Relaxed structures: Pm-3m LiTl(110) on Fm-3m VN(100)

3 cells of LiTl(110) on 6 of VN(100), with [1-11] along [011]; the film is strained by +3.5% and −2.4% in the plane and −0.4% along its normal. The learned potential PET-MAD placed the film on the substrate, for up to three pairs of terminations. DFT then relaxed up to 6 Å on each side of the interface, with the rest of the substrate held and the rest of the film rigid, and the same atoms of each slab alone.

The interface (15 Li, 36 N, 15 Tl and 36 V atoms), relaxed in r2SCAN+rVV10:
102
Lattice="5.7975 0 0 0 8.6962 0 0 0 35.84" pbc="T T F"
N 0.005 0.003 6.67
N 2.903 0.003 6.67
N 0.005 2.902 6.67
N 2.903 2.902 6.67
N 0.005 5.801 6.67
N 2.903 5.801 6.67
V 1.45 1.45 6.919
V 4.349 1.45 6.919
V 1.45 4.349 6.919
V 4.349 4.349 6.919
V 1.45 7.248 6.919
V 4.349 7.248 6.919
V 0.002 2.895 8.72
V 2.901 2.895 8.72
V 0.002 5.794 8.72
V 2.901 5.794 8.72
V 0.002 8.693 8.72
V 2.901 8.693 8.72
N 1.453 1.447 8.832
N 4.352 1.447 8.832
N 1.453 4.346 8.832
N 4.352 4.346 8.832
N 1.453 7.245 8.832
N 4.352 7.245 8.832
N 0 0 10.866
N 2.899 0 10.866
V 1.449 1.449 10.866
V 4.348 1.449 10.866
N 0 2.899 10.866
N 2.899 2.899 10.866
V 1.449 4.348 10.866
V 4.348 4.348 10.866
N 0 5.798 10.866
N 2.899 5.798 10.866
V 1.449 7.247 10.866
V 4.348 7.247 10.866
V 5.739 0.137 12.84
V 5.734 2.843 12.83
V 3.055 2.9 12.816
V 0.126 5.785 12.843
V 2.83 5.869 12.841
V 2.841 8.549 12.834
N 1.466 1.47 12.918
N 1.477 4.292 12.923
N 4.368 4.406 12.914
N 4.366 7.241 12.948
N 1.379 7.287 12.928
N 4.29 1.41 12.959
N 2.945 2.898 14.938
N 2.872 5.85 14.943
N 0.005 0.066 14.959
V 1.511 1.52 15.019
N 5.772 2.894 14.965
V 1.51 4.295 15.031
V 4.281 4.389 15.038
N 0.011 5.727 14.951
V 1.324 7.246 15.043
N 2.882 8.653 14.957
V 4.293 1.406 15.132
V 4.443 7.241 15.099
V 2.886 0.156 16.897
V 0.145 2.888 16.886
V 2.954 2.864 16.915
V 2.916 5.708 16.877
V 5.661 5.911 16.904
V 5.666 8.549 16.915
N 1.411 7.254 17.028
N 1.434 1.436 17.085
N 4.386 4.325 17.086
N 1.457 4.362 17.12
N 4.424 1.468 17.216
N 4.181 7.254 17.209
Li 4.954 1.476 19.225
Li 1.431 4.42 19.16
Li 3.635 7.28 19.23
Tl 4.32 4.393 19.693
Tl 2.22 1.451 19.791
Tl 0.598 7.382 19.751
Tl 4.317 0.05 21.949
Tl 0.434 2.94 21.911
Tl 2.384 5.883 21.911
Li 3.339 2.945 22.08
Li 5.284 5.867 22.061
Li 1.41 0.053 22.179
Tl 2.389 1.496 24.42
Li 5.288 1.496 24.42
Li 1.423 4.394 24.42
Tl 4.322 4.394 24.42
Tl 0.457 7.293 24.42
Li 3.356 7.293 24.42
Li 1.419 0.046 26.704
Li 3.352 2.945 26.704
Li 5.284 5.844 26.704
Tl 4.322 0.043 26.892
Tl 0.457 2.941 26.892
Tl 2.389 5.84 26.892
Tl 2.38 1.498 29.14
Tl 4.313 4.397 29.14
Tl 0.448 7.295 29.14
Li 5.278 1.499 29.254
Li 1.413 4.398 29.254
Li 3.346 7.296 29.254

The strained slab of Pm-3m LiTl(110) alone (15 Li and 15 Tl atoms), relaxed in r2SCAN+rVV10:
30
Lattice="5.7975 0 0 0 8.6962 0 0 0 23.04" pbc="T T F"
Li 5.258 1.378 6.678
Li 1.394 4.273 6.68
Li 3.293 7.191 6.688
Tl 2.356 1.386 6.796
Tl 4.292 4.279 6.796
Tl 0.404 7.156 6.789
Tl 4.295 8.622 9.05
Tl 0.431 2.826 9.058
Tl 2.365 5.721 9.055
Li 3.333 2.821 9.243
Li 5.263 5.72 9.243
Li 1.396 8.616 9.23
Tl 2.37 1.368 11.527
Li 5.269 1.368 11.527
Li 1.404 4.267 11.527
Tl 4.302 4.267 11.527
Tl 0.437 7.166 11.527
Li 3.336 7.166 11.527
Li 3.332 2.818 13.812
Li 5.265 5.717 13.812
Li 1.4 8.615 13.812
Tl 0.437 2.814 13.999
Tl 2.37 5.713 13.999
Tl 4.302 8.611 13.999
Tl 2.361 1.37 16.247
Tl 4.293 4.269 16.247
Tl 0.428 7.168 16.247
Li 5.259 1.371 16.362
Li 1.394 4.27 16.362
Li 3.326 7.169 16.362
